Relaxed surfaces of TaW2TcMoO15 (P-1)

Miller indices refer to the conventional cell with roughly a = 5.3 Å, b = 5.2 Å, c = 21.4 Å, alpha = 94.2°, beta = 82.9°, gamma = 90.3°. A slab's termination, or an adsorbate's site, needn't be the most stable one. Unless it was free, the lattice is the bulk crystal's, which may come from another functional.

A (001) slab (2 Mo, 30 O, 2 Ta, 2 Tc and 4 W atoms), relaxed in r2SCAN with the first 24 atoms held:
40
Lattice="5.2255 0 0 -0.0454 5.2235 0 0 0 35.4337" pbc="T T F"
Ta 4.054 3.974 11.793
O 0.287 2.788 12.095
W 1.431 1.265 12.153
O 2.863 2.361 12.248
O 3.954 4.354 13.782
O 1.226 0.869 13.884
O 2.317 2.863 15.419
W 3.749 3.959 15.514
O 4.893 2.435 15.572
Ta 1.126 1.249 15.873
O 2.802 0.212 16.05
O 0.059 4.947 16.214
O 3.588 3.355 17.7
O 1.343 1.9 17.766
Tc 2.777 2.293 18.782
O 3.788 0.988 19.012
O 1.273 0.898 20.22
O 2.622 3.217 20.217
O 4.741 4.502 21.73
W 0.673 0.712 21.824
O 4.56 1.959 21.895
O 2.158 4.767 22.415
Mo 3.265 3.34 22.507
O 1.96 2.11 22.573
O 3.155 1.832 7.613
O 1.558 3.952 8.254
Tc 2.526 2.734 8.874
O 1.606 1.728 9.934
O 3.851 3.417 9.869
O 5.109 0.281 11.463
O 2.367 4.996 11.645
O 0.344 0.575 24.058
O 3.738 3.394 24.156
Mo 0.667 0.736 25.728
O 1.934 2.016 25.866
O 2.044 4.662 26.025
O 4.552 1.852 26.292
W 3.309 3.373 26.504
O 4.75 4.53 26.504
O 3.004 3.218 28.154

A (11-1) slab (6 Mo, 90 O, 6 Ta, 6 Tc and 12 W atoms), relaxed in r2SCAN with the first 46 atoms held:
120
Lattice="7.4208 0 0 -0.1151 21.3147 0 0 0 26.8089" pbc="T T F"
O 3.792 12.942 10.994
O 4.081 1.524 11.194
O 7.213 12.123 11.199
O 3.524 4.055 11.783
O 0.157 14.751 11.864
O 0.093 9.191 12.066
O 3.225 19.791 12.07
O 3.513 8.373 12.271
O 0.153 19.054 12.388
O 1.95 2.075 12.609
Ta 0.08 2.415 12.705
O 1.772 12.718 12.748
O 0.383 4.404 12.791
W 7.283 13.354 12.828
W 3.835 2.094 12.891
O 5.454 13.3 12.901
O 3.192 15.043 12.905
O 7.161 0.445 13.045
Mo 3.562 12.692 12.998
Tc 3.953 16.572 13.049
O 5.58 2.704 13.085
O 3.883 11.001 13.054
O 5.589 16.408 13.317
O 5.425 5.892 13.491
O 5.435 19.595 13.724
O 3.968 0.539 13.764
Tc 7.062 5.727 13.76
Mo 0.032 9.608 13.811
O 7.132 11.298 13.755
O 0.402 7.256 13.904
O 5.561 8.999 13.908
W 7.179 20.205 13.918
W 3.732 8.945 13.981
O 3.211 17.895 14.018
O 1.822 9.581 14.061
Ta 3.514 19.884 14.104
O 1.644 20.224 14.2
O 3.441 3.245 14.421
O 0.081 13.926 14.538
O 0.369 2.509 14.739
O 3.501 13.108 14.743
O 3.437 7.548 14.945
O 0.07 18.244 15.026
O 3.802 10.176 15.61
O 6.934 20.775 15.614
O 7.222 9.358 15.815
O 6.833 16.151 7.357
O 0.322 1.727 7.551
O 3.262 13.215 8.14
O 0.216 13.005 8.246
O 7.313 9.975 8.829
O 5.558 1.287 8.875
O 3.808 3.3 8.995
Tc 7.063 15.838 8.986
W 0.001 1.232 9.145
O 3.684 10.152 9.104
O 4.045 17.985 9.097
O 3.974 7.514 9.153
O 5.43 11.852 9.175
O 1.221 15.341 9.236
O 3.45 20.749 9.178
Ta 3.716 1.296 9.394
Mo 7.221 11.855 9.394
W 3.479 12.122 9.413
O 0.037 20.752 9.385
O 5.933 14.715 9.531
O 1.877 1.555 9.558
O 7.162 7.16 9.586
O 1.78 11.581 9.75
O 2.399 5.629 9.838
O 6.821 17.418 9.937
O 5.142 5.498 10.149
O 1.732 18.899 10.105
Tc 3.708 4.643 10.172
W -0.018 8.728 10.177
Mo 3.762 8.759 10.233
W 3.6 19.187 10.227
O 1.819 8.698 10.322
Ta 7.283 19.114 10.544
O 5.537 9.058 10.693
O 5.439 19.641 10.651
O 7.173 2.236 10.807
O 3.814 17.297 11.511
O 7.2 5.002 15.298
O 3.842 20.063 16.002
O 5.478 13.241 16.115
O 5.575 2.658 16.158
Ta 3.731 3.186 16.265
O 1.775 13.601 16.487
W -0.006 3.113 16.582
Mo 7.253 13.541 16.576
W 3.612 13.571 16.632
Tc 7.307 17.656 16.637
O 1.862 3.4 16.704
O 5.872 16.801 16.66
O 4.194 4.881 16.872
O 1.195 16.67 16.971
O 1.814 10.718 17.059
O 3.853 15.139 17.223
O 5.082 7.585 17.278
O 1.717 20.744 17.251
O 3.557 1.548 17.424
W 0.115 10.178 17.396
Mo 3.793 10.444 17.415
Ta 7.299 21.003 17.415
O 0.144 1.55 17.631
O 2.372 6.959 17.573
O 5.585 10.447 17.634
O 6.97 4.314 17.712
O 7.33 12.148 17.704
O 7.041 14.785 17.656
W 3.593 21.067 17.663
Tc 3.951 6.462 17.823
O 7.207 19 17.814
O 5.456 21.012 17.934
O 3.702 12.324 17.979
O 3.378 9.295 18.563
O 0.332 9.085 18.669
O 3.272 20.572 19.258
O 4.182 6.148 19.452
